Relaxed surfaces of ScGe2 (Cmcm)

Miller indices refer to the conventional cell with roughly a = 3.9 Å, b = 15.1 Å, c = 3.8 Å. A slab's termination, or an adsorbate's site, needn't be the most stable one. Unless it was free, the lattice is the bulk crystal's, which may come from another functional.

A (111) slab with O added as an adsorbate (Ge12OSc6), relaxed in RPBE with the first 11 atoms held:
19
Lattice="5.5167 0 0 -1.4097 7.6826 0 0 0 23.0316" pbc="T T F"
Ge 3.608 7.538 6.622
Ge 4.848 2.359 6.861
Sc 2.139 0.877 7.344
Ge 2.063 6.012 7.928
Sc -0.692 5.27 7.975
Ge 0.876 2.933 8.996
Ge 3.429 2.908 8.991
Sc 4.951 0.364 9.746
Ge 0.812 7.417 9.775
Sc 2.219 4.844 10.786
Ge -0.568 5.474 10.757
Ge 0.788 2.296 11.56
Ge 3.759 2.365 11.576
Ge 3.514 6.886 12.422
Sc 0.75 7.548 12.639
Sc -0.316 4.464 13.255
Ge 2.291 2.886 13.65
O 0.642 6.051 14.09
Ge 2.487 5.473 14.398

A (111) slab with O added as an adsorbate (Ge12OSc6), relaxed in RPBE with the first 11 atoms held:
19
Lattice="5.5167 0 0 -1.4097 7.6826 0 0 0 23.0316" pbc="T T F"
Ge 3.608 7.538 6.622
Ge 4.848 2.359 6.861
Sc 2.139 0.877 7.344
Ge 2.063 6.012 7.928
Sc -0.692 5.27 7.975
Ge 0.876 2.933 8.996
Ge 3.429 2.908 8.991
Sc 4.951 0.364 9.746
Ge 0.812 7.417 9.775
Sc 2.219 4.844 10.786
Ge -0.568 5.474 10.757
Ge 0.816 2.264 11.499
Ge 3.7 2.269 11.552
Ge 3.71 6.893 12.627
Sc 0.941 7.585 12.563
Sc -0.454 4.284 13.354
Ge 2.164 5.229 13.7
Ge 2.837 2.647 14.143
O 4.531 3.04 14.72

A (131) slab with O added as an adsorbate (Ge12OSc6), relaxed in RPBE with the first 10 atoms held:
19
Lattice="5.5167 0 0 1.2876 8.6158 0 0 0 20.1019" pbc="T T F"
Ge 3.545 6.532 6.128
Ge 3.63 0.942 6.296
Sc 4.837 3.692 6.398
Ge 2.112 4.429 6.412
Ge 0.739 0.989 6.469
Sc 6.255 6.998 6.526
Sc 2.251 2.343 8.575
Ge 0.778 5.126 8.622
Ge 2.166 8.22 8.834
Ge 4.882 8.359 8.768
Ge 5.019 2.897 9.052
Sc 3.509 5.68 9.06
Ge 2.674 0.878 11.039
Ge 3.509 3.481 11.045
Ge 5.06 7.042 11.311
Sc 5.448 1.214 11.376
Sc 0.807 4.222 11.439
Ge 2.194 7.052 11.366
O 0.709 2.61 12.455

A (131) slab with O added as an adsorbate (Ge12OSc6), relaxed in RPBE with the first 10 atoms held:
19
Lattice="5.5167 0 0 1.2876 8.6158 0 0 0 20.1019" pbc="T T F"
Ge 3.545 6.532 6.128
Ge 3.63 0.942 6.296
Sc 4.837 3.692 6.398
Ge 2.112 4.429 6.412
Ge 0.739 0.989 6.469
Sc 6.255 6.998 6.526
Sc 2.251 2.343 8.575
Ge 0.778 5.126 8.622
Ge 2.166 8.22 8.834
Ge 4.882 8.359 8.768
Ge 4.969 2.883 8.998
Sc 3.503 5.678 8.995
Ge 3.546 3.597 11.031
Ge 5.22 6.771 11.148
Sc 5.004 1.014 11.155
Sc 0.822 3.955 11.339
Ge 2.262 1.055 11.365
Ge 2.285 7.059 11.403
O 0.834 2.111 12.242
